Relaxed crystal structures

Co3AlB (Pm-3m), relaxed in r2SCAN:
{"group": "Pm-3m", "cell": {"a": 3.748}, "sites": [["Al", "1a", 0, 0, 0], ["B", "1b", 0.5, 0.5, 0.5], ["Co", "3c", 0, 0.5, 0.5]]}

Co2NbAl (Cmcm), relaxed in r2SCAN:
{"group": "Cmcm", "cell": {"a": 5.956, "b": 8.475, "c": 4.175}, "sites": [["Nb", "4c", 0, 0.1352, 0.25], ["Al", "4c", 0, 0.6198, 0.25], ["Co", "8g", 0.2464, 0.8775, 0.25]]}
